Relaxed crystal structures

CuCd2AlSe4 (I-4), relaxed in r2SCAN+rVV10:
{"group": "I-4", "cell": {"a": 5.854, "c": 11.484}, "sites": [["Cu", "2a", 0, 0, 0], ["Cd", "2b", 0, 0, 0.5], ["Cd", "2c", 0, 0.5, 0.25], ["Al", "2d", 0, 0.5, 0.75], ["Se", "8g", 0.2145, 0.252, 0.8752]]}

CuCd2GaSe4 (I-4), relaxed in r2SCAN+rVV10:
{"group": "I-4", "cell": {"a": 5.862, "c": 11.505}, "sites": [["Cu", "2a", 0, 0, 0], ["Cd", "2b", 0, 0, 0.5], ["Cd", "2c", 0, 0.5, 0.25], ["Ga", "2d", 0, 0.5, 0.75], ["Se", "8g", 0.2159, 0.2499, 0.8763]]}
